Relaxed structures: amorphous C65B25N10 at 2.968 g/cm³

A learned potential made each cell by melting and quenching, and DFT then relaxed it at 0 K.

A cell of the glass, at a fixed density (B24C63N10), relaxed in r2SCAN+rVV10:
97
Lattice="8.6485 0 0 0 8.6485 0 0 0 8.6485" pbc="T T T"
C 5.384 5.871 0.025
N 6.736 1.118 0.207
C 0.21 5.11 0.176
C 2.939 8.58 0.211
C 0.823 6.649 0.292
B 5.128 1.13 0.367
C 4.474 8.375 0.565
B 1.053 1.735 0.663
C 8.152 7.55 0.75
B 3.556 3.192 1.07
B 5.641 3.403 1.146
N 2.801 5.44 1.133
B 6.155 5.623 1.287
C 1.871 6.547 1.418
C 4.711 2.231 1.459
C 8.595 4.622 1.55
C 2.579 7.887 1.582
C 7.275 6.607 1.663
C 2.787 4.333 1.876
C 0.749 0.987 1.965
N 5.812 4.458 2.05
C 4.052 8.042 1.999
C 8.34 8.54 1.962
C 6.929 0.149 2.331
C 6.362 7.519 2.349
B 0.208 3.496 2.523
C 8.241 5.71 2.473
C 1.743 0.023 2.573
C 1.003 2.209 2.683
C 0.996 6.377 2.676
C 4.975 1.79 2.857
C 4.997 7.239 2.925
C 0.551 7.819 3.016
C 4.049 0.57 3.137
C 6.465 1.287 3.071
B 5.191 4.426 3.373
B 2.389 4.49 3.378
C 2.078 2.089 3.619
C 2.574 0.666 3.66
N 1.741 5.718 3.698
C 4.837 5.934 3.713
B 7.545 2.213 3.753
N 8.082 3.672 3.803
C 4.966 2.905 3.891
B 7.685 5.167 3.99
C 4.816 8.316 4.028
C 2.69 3.179 4.258
C 6.184 5.495 4.268
B 6.183 0.286 4.371
C 0.027 7.847 4.388
N 8.318 1.751 4.897
C 7.324 8.048 4.945
B 1.256 6.021 5.041
C 2.401 8.355 4.966
B 8.558 3.107 5.14
B 3.909 7.792 5.124
C 5.423 2.587 5.195
N 4.408 6.319 5.15
C 1.073 7.72 5.289
B 3.729 2.698 5.387
C 8.475 5.458 5.473
C 6.005 1.286 5.611
C 5.815 6.022 5.6
B 7.704 0.747 5.749
N 2.173 5.559 6.099
C 6.75 7.157 6.093
C 3.166 0.002 6.239
C 5.049 3.612 6.211
C 0.193 4.12 6.181
B 3.502 5.97 6.237
B 1.766 4.239 6.411
C 3.432 1.452 6.538
C 5.712 4.857 6.469
C 8.009 6.457 6.558
C 0.448 7.604 6.669
C 5.607 0.698 6.766
N 8.455 0.304 7.082
C 6.105 8.003 7.249
C 2.253 1.931 7.299
B 0.791 1.377 7.519
C 4.678 1.552 7.511
C 2.366 3.413 7.483
C 4.909 3.03 7.569
C 3.762 6.665 7.583
C 2.741 7.765 7.55
C 1.399 7.199 7.674
B 0.665 3.891 7.833
C 6.323 4.878 7.793
B 7.763 5.462 7.751
C 3.639 3.728 8.232
C 5.052 7.274 8.153
B 7.356 8.53 8.229
C 6.163 3.482 8.347
N 0.123 2.521 8.356
B 7.271 2.38 8.536
C 2.233 1.24 8.618
B 3.771 5.367 8.58

A cell of the glass, at a fixed density (B26C67N10), relaxed in r2SCAN+rVV10:
103
Lattice="8.8188 0 0 0 8.8188 0 0 0 8.8188" pbc="T T T"
C 1.397 7.651 0.046
C 8.125 6.622 0.167
N 5.02 8.464 0.167
B 4.777 1.211 0.287
N 3.801 6.175 0.313
C 6.147 5.117 0.434
C 6.999 2.696 0.513
C 2.453 8.541 0.49
N 7.434 0.269 0.69
N 1.461 4.723 0.658
C 0.689 1.862 0.838
B 3.849 7.694 0.754
C 7.027 4 0.928
C 6.91 6.416 0.917
C 0.353 7.343 0.864
B 2.869 5.089 0.954
B 6.346 8.079 1.091
B 4.856 5.482 1.155
B 8 1.689 1.28
C 3.196 2.48 1.407
C 3.592 3.9 1.64
C 1.772 1.864 1.85
C 2.275 0.312 1.936
C 4.319 1.543 1.893
B 0.695 4.688 1.859
C 7.957 4.437 2.045
C 0.333 7.607 2.247
C 7.379 5.886 2.306
C 4.238 7.873 2.34
B 2.585 5.824 2.523
C 3.627 0.392 2.586
C 5.442 1.941 2.646
C 5.832 8.275 2.583
C 4.859 5.602 2.696
C 1.399 8.315 2.801
C 8.408 1.988 2.92
C 4.423 4.153 2.869
N 1.486 5.156 3.023
C 8.324 6.788 3.025
C 1.084 1.99 3.135
C 5.543 3.243 3.052
C 3.784 6.614 3.091
C 6.133 0.82 3.292
C 7.949 3.453 3.272
C 6.225 5.94 3.278
C 6.206 7.378 3.63
B 7.704 0.899 3.782
C 6.573 3.608 3.968
C 1.685 8.124 4.128
B 3.827 0.72 4.174
C 3.627 3.91 4.176
B 2.131 4.709 4.339
C 8.685 6.451 4.35
C 6.563 5.072 4.428
B 1.831 2.192 4.588
C 3.383 2.311 4.582
C 3.566 6.835 4.55
C 5.369 0.563 4.677
B 8.669 3.712 4.675
C 3.013 8.279 4.752
N 1.289 3.65 4.948
C 5.942 7.964 4.937
C 7.99 5.368 5.026
C 0.765 7.436 4.992
B 8.223 8.502 5.011
B 6.73 2.622 5.203
C 2.589 5.888 5.416
B 4.875 6.828 5.445
N 8.067 2.553 5.528
C 4.383 4.326 5.51
C 5.552 5.302 5.501
B 4.406 2.755 5.677
N 1.437 1.396 5.849
C 5.585 1.685 5.757
C 7.066 7.975 5.971
C 1.74 6.973 6.141
C 2.857 8.098 6.226
B 0.083 1.585 6.256
B 1.389 3.649 6.403
C 3.371 5.05 6.451
B 7.966 4.898 6.64
B 7.324 6.521 6.615
C 6.41 5.194 6.745
B 2.318 0.609 6.751
N 4.267 7.408 6.798
C 6.085 1.365 7.059
N 0.302 4.153 7.193
C 6.602 8.795 7.176
C 2.642 3.958 7.271
B 1.04 7.005 7.503
C 8.713 0.951 7.624
B 4.178 5.902 7.601
B 5.218 8.187 7.611
C 8.432 6.498 7.664
C 3.687 3.1 7.83
C 5.012 3.465 7.943
C 5.529 4.931 7.865
B 1.347 4.336 8.149
C 7.65 0.304 8.198
C 2.379 0.947 8.267
C 5.906 2.283 8.328
C 0.98 1.38 8.469
C 3.395 1.938 8.683

A cell of the glass, at a fixed density (B24C63N10), relaxed in r2SCAN+rVV10:
97
Lattice="8.6485 0 0 0 8.6485 0 0 0 8.6485" pbc="T T T"
B 6.727 0.533 0.039
C 3.999 2.171 0.103
B 8.251 1.366 0.273
B 2.42 4.509 0.433
C 6.183 6.083 0.513
N 3.552 5.336 0.708
C 0.515 6.988 0.68
C 1.944 7.334 0.673
B 5.886 4.594 0.842
C 8.376 4.711 0.871
C 2.009 1.595 1.134
B 6.833 2.512 1.061
B 4.57 8.18 1.197
C 0.651 1.028 1.436
C 4.296 1.917 1.405
C 0.358 5.746 1.439
C 6.143 8.412 1.435
C 8.032 3.5 1.586
C 6.536 7.012 1.613
B 0.759 8.162 1.701
B 1.938 3.449 1.822
C 5.649 2.016 2.022
C 2.35 7.499 1.995
C 3.033 1.74 2.065
N 5.289 4.489 2.197
B 3.839 5.122 2.165
C 0.392 3.053 2.362
C 3.685 7.766 2.522
C 6.144 0.778 2.677
C 0.254 1.597 2.826
B 5.587 3.207 2.919
N 2.781 4.234 2.877
C 0.653 5.953 2.89
C 6.883 6.415 2.85
N 1.27 7.38 2.94
B 5.546 5.648 3.218
C 4.052 6.442 3.206
C 7.56 0.886 3.296
C 2.883 1.387 3.447
B 1.429 4.673 3.51
C 7.964 5.995 3.534
C 3.71 0.108 3.72
C 5.23 0.255 3.831
C 1.353 1.332 3.85
B 3.584 3.737 4.036
C 7.488 0.004 4.32
C 5.971 3.407 4.3
C 3.38 2.364 4.472
C 3.602 6.151 4.522
C 5.688 4.85 4.588
B 1.365 8.614 4.578
N 1.074 3.971 4.739
C 6.079 8.369 4.75
B 1.512 2.523 4.919
C 4.157 4.872 4.98
C 8.019 5.705 4.989
C 2.907 8.401 5.061
C 8.516 8.267 5.292
C 6.308 2.785 5.551
C 0.036 4.459 5.615
C 6.686 5.215 5.63
C 0 6.875 5.637
C 3.101 7.038 5.554
C 3.818 2.004 5.73
N 5.751 7.612 5.94
C 7.239 3.832 6.149
C 3.526 0.662 6.197
B 6.627 1.359 6.216
B 4.528 6.95 6.193
N 1.327 2.106 6.253
C 7.934 0.475 6.449
B 4.654 3.066 6.518
C 4.085 4.645 6.498
B 0.119 1.695 6.725
B 6.301 6.214 6.7
C 2.316 6.598 6.847
C 0.72 6.518 6.853
C 2.748 5.091 6.958
B 4.787 0.051 7.144
C 0.494 5.037 7.085
N 4.846 5.814 7.092
B 2.686 0.535 7.526
N 5.814 1.138 7.532
C 1.745 4.342 7.526
B 1.544 2.786 7.563
C 7.389 3.636 7.644
C 5.119 2.495 7.865
N 8.54 2.506 7.927
C 7.97 8.614 7.876
C 7.214 6.192 7.989
C 8.02 4.884 8.08
C 8.425 7.192 8.055
C 2.644 7.663 8.052
C 2.569 1.827 8.444
C 4.143 7.829 8.392
C 6.188 3.347 8.528
B 4.602 6.206 8.573

A cell of the glass, at a fixed density (B26C67N10), relaxed in r2SCAN+rVV10:
103
Lattice="8.8188 0 0 0 8.8188 0 0 0 8.8188" pbc="T T T"
C 6.454 4.512 0.213
B 0.75 0.155 0.294
N 4.4 3.227 0.326
B 5.899 3.035 0.485
B 2.444 7.298 0.479
B 4.868 7.539 0.497
C 2.586 4.992 0.573
N 8.537 1.01 0.77
C 7.216 7.697 0.753
C 6.002 8.542 0.788
C 1.665 4.033 0.881
C 4.719 6.193 0.973
N 1.244 7.864 1.097
C 3.226 6.067 1.277
B 3.488 3.102 1.508
C 5.795 5.264 1.482
C 2.589 1.837 1.87
C 6.125 2.824 1.973
B 8.436 1.275 2.126
C 0.92 3.582 2.14
C 7.658 7.406 2.095
B 7.009 5.938 2.202
B 0.463 7.264 2.159
C 5.689 0.033 2.251
B 2.879 0.448 2.448
C 1.402 2.276 2.469
C 7.261 2.165 2.629
C 5.406 4.131 2.561
C 5.942 1.467 2.7
C 3.189 6.173 2.74
N 3.978 3.813 2.756
C 4.231 8.539 2.843
B 8.504 3.899 2.948
C 6.697 8.005 3.006
N 7.638 5.049 3.183
C 0.666 1.197 3.315
C 3.969 7.14 3.41
C 0.916 6.529 3.45
C 1.823 0.274 3.674
C 2.15 5.782 3.672
C 5.128 1.701 3.81
N 7.788 2.784 3.858
B 6.195 4.637 3.858
C 4.147 0.756 3.983
B 3.397 3.653 4.221
B 8.474 5.889 4.254
B 1.294 7.824 4.351
B 8.457 1.58 4.511
C 6.74 7.898 4.47
C 2.81 1.088 4.647
N 2.497 2.484 4.627
C 5.468 2.761 4.594
C 6.749 3.348 4.677
C 2.643 5.015 4.837
C 4.331 6.869 4.756
N 7.426 6.717 4.893
C 7.422 0.417 5.168
N 4.556 3.516 5.273
C 5.372 7.703 5.284
B 1.472 2.935 5.415
B 5.154 4.933 5.374
B 4.726 0.287 5.513
C 0.452 5.359 5.513
C 3.759 5.842 5.621
C 1.554 4.406 5.785
N 0.307 2.139 5.869
C 0.951 7.806 5.894
C 3.199 0.558 6.099
C 6.178 0.918 6.103
B 6.852 6.266 6.123
C 6.957 3.53 6.161
C 8.384 8.618 6.198
C 0.742 6.426 6.343
C 6.328 4.862 6.521
B 0.369 0.95 6.738
B 8.27 3.09 6.718
C 6.106 2.32 6.831
B 4.538 2.826 6.784
C 5.832 7.384 6.764
C 2.108 8.454 6.836
C 3.521 1.637 7.192
C 3.543 6.193 7.194
B 7.491 7.895 7.238
C 1.718 4.519 7.345
C 6.237 8.769 7.255
C 0.831 5.732 7.584
C 2.787 7.443 7.718
C 1.381 0.631 7.81
C 5.618 4.909 7.83
B 4.999 6.362 7.789
C 4.292 3.975 7.933
C 3.058 4.915 7.909
B 2.131 1.978 7.96
C 4.193 0.729 8.223
C 8.617 3.314 8.231
C 6.452 1.942 8.28
C 1.312 3.362 8.325
C 5.703 0.674 8.471
C 8.56 5.823 8.509
C 7.811 7.088 8.506
C 3.723 8.292 8.612
B 7.884 1.987 8.724
C 7.924 4.593 8.722

A cell of the glass, at a fixed density (B24C63N10), relaxed in r2SCAN+rVV10:
97
Lattice="8.6485 0 0 0 8.6485 0 0 0 8.6485" pbc="T T T"
C 6.509 0.662 0.007
B 8.222 6.464 0.094
C 3.012 8.517 0.128
C 8.311 3.304 0.175
B 5.771 6.068 0.219
B 4.712 2.707 0.304
C 6.967 3.189 0.532
C 4.184 0.269 0.632
C 0.588 0.335 0.727
C 2.15 3.597 0.838
B 1.813 7.99 0.842
C 0.706 3.027 1.178
C 6.858 0.382 1.312
N 8.581 5.802 1.346
B 4.224 6.324 1.293
B 1.091 1.559 1.478
N 5.592 6.116 1.636
C 8.151 8.639 1.681
C 5.1 2.936 1.764
C 6.515 2.962 1.822
B 1.273 5.833 1.907
C 4.578 0.19 1.977
C 2.814 3.787 2.137
C 1.938 7.167 2.097
C 5.877 0.385 2.283
C 4.237 3.774 2.408
B 8.042 4.977 2.359
C 0.06 3.542 2.536
C 3.345 6.831 2.472
N 1.907 1.403 2.621
B 5.754 5.465 2.845
C 2.133 4.876 2.869
C 8.39 7.998 2.91
C 7.43 2.832 2.963
C 3.992 8.052 3.003
B 2.645 2.503 3.102
C 1.08 7.583 3.259
N 7.065 5.231 3.439
C 4.574 4.718 3.509
C 3.271 5.666 3.487
B 1.583 0.403 3.575
B 1.001 4.137 3.568
B 6.359 0.463 3.684
C 7.395 1.628 3.7
C 7.393 7.878 4.01
B 6.88 3.873 4.235
C 4.212 8.346 4.322
N 3.188 2.456 4.398
B 6.875 6.437 4.397
B 4.629 2.405 4.611
C 5.155 0.845 4.671
C 5.323 3.862 4.66
B 1.299 6.945 4.728
C 2.909 6.275 4.772
N 1.645 0.651 4.946
C 8.045 1.355 4.897
C 0.573 4.346 4.965
C 8.057 8.564 5.236
B 2.692 1.486 5.319
C 3.679 7.402 5.255
C 7.955 3.675 5.422
C 0.466 5.798 5.378
C 0.875 8.222 5.616
C 6.118 6.083 5.703
C 8.171 2.301 5.831
C 2.818 5.221 5.782
C 5.632 0.646 6.048
C 5.321 4.731 5.994
C 1.45 4.85 6.052
B 7.747 5.884 6.091
B 6.952 8.506 6.378
C 3.89 4.753 6.486
N 3.6 7.548 6.576
C 3.382 1.359 6.7
C 7.548 4.414 6.737
C 6.81 6.902 6.784
C 4.788 1.063 7.001
C 6.188 4.068 7.05
N 1.537 2.714 7.102
C 1.117 8.248 7.1
B 0.264 1.983 7.15
C 1.257 4.13 7.32
B 2.727 8.613 7.267
B 3.365 6.42 7.434
C 2.75 2.313 7.491
C 7.461 0.426 7.662
C 8.512 4.053 7.708
C 0.203 0.577 7.923
C 0.858 6.968 7.93
B 3.59 4.42 7.984
C 1.967 6.208 8.112
C 5.914 3.388 8.198
N 6.876 6.531 8.195
C 5.146 0.893 8.378
C 2.108 4.737 8.415
N 4.316 5.868 8.519
C 3.241 2.909 8.631

A cell of the glass, at a fixed density (B26C67N10), relaxed in r2SCAN+rVV10:
103
Lattice="8.8188 0 0 0 8.8188 0 0 0 8.8188" pbc="T T T"
N 5.224 1.972 0.079
C 7.414 5.208 0.12
B 5.512 5.808 0.128
B 2.226 7.269 0.273
C 7.969 8.059 0.42
B 6.524 2.621 0.531
C 2.713 3.296 0.502
C 8.178 0.618 0.626
B 4.309 6.926 0.72
B 4.905 0.665 0.856
C 3.562 4.343 0.931
C 2.791 0.628 0.992
C 8.27 5.698 1.049
B 0.248 3.373 1.063
B 2.291 2.065 1.528
C 0.35 4.825 1.537
N 2.959 6.948 1.539
C 8.091 7.11 1.532
C 5.567 6.231 1.634
C 8.697 1.033 1.893
C 5.828 0.392 2.014
C 0.623 2.293 1.989
N 6.688 2.804 2.019
B 2.969 8.358 2.082
C 3.854 4.495 2.263
C 6.742 6.909 2.365
C 0.376 7.571 2.414
B 7.029 1.357 2.521
B 2.681 5.712 2.47
C 5.094 5.194 2.591
C 0.584 0.04 2.704
B 6.304 4.066 2.721
C 1.119 5.254 2.655
C 5.766 7.96 2.661
C 2.906 2.171 3.053
C 0.615 2.735 3.417
C 3.524 3.508 3.366
C 0.789 6.587 3.358
C 3.89 1.197 3.512
N 7.339 4.793 3.471
C 7.275 6.088 3.474
C 3.536 8.586 3.494
C 1.024 4.186 3.713
C 4.794 7.719 3.767
C 1.206 0.444 4.03
N 7.343 1.126 4.043
C 1.684 1.872 4.038
N 3.007 5.843 3.989
B 4.538 6.089 3.964
C 4.911 1.798 4.183
B 8.109 2.332 4.194
C 4.742 3.186 4.185
B 2.482 4.433 4.324
C 8.361 6.588 4.279
B 1.953 6.816 4.471
B 8.32 4.368 4.583
C 2.402 8.345 4.562
B 8.554 0.383 4.814
B 6.034 1.063 4.899
C 5.427 8.362 5.017
C 5.442 3.954 5.097
C 5.324 5.399 5.089
N 8.134 7.765 5.122
N 7.792 3.197 5.207
C 0.036 5.566 5.231
C 1.948 2.309 5.448
C 2.566 3.625 5.553
B 6.638 7.658 5.723
C 6.216 6.139 5.798
C 1.116 6.161 5.916
C 3.059 8.611 5.93
C 6.554 3.239 5.951
B 0.409 7.511 6.134
C 4.458 8.464 6.079
C 8.747 0.999 6.341
N 6.298 1.812 6.337
C 0.783 2.252 6.413
B 2.782 1.426 6.462
C 3.346 3.764 6.701
C 6.686 5.421 6.876
C 0.794 8.704 6.975
C 7.406 1.059 7.106
C 3.77 2.394 7.123
C 6.741 4.104 7.101
C 6.672 8.466 7.14
C 2.273 0.13 7.177
B 1.868 5.824 7.236
B 5.135 1.579 7.333
C 5.12 8.72 7.37
C 0.757 3.121 7.486
C 3.193 4.978 7.488
B 2.022 3.8 7.979
C 7.364 7.534 8.041
B 0.226 7.654 8.024
C 6.798 6.173 8.088
N 1.279 6.578 8.33
C 7.231 3.856 8.44
C 7.738 1.619 8.527
C 8.517 2.938 8.507
C 2.83 8.607 8.54
B 3.891 2.522 8.644
C 4.084 5.236 8.706
C 4.41 8.306 8.661
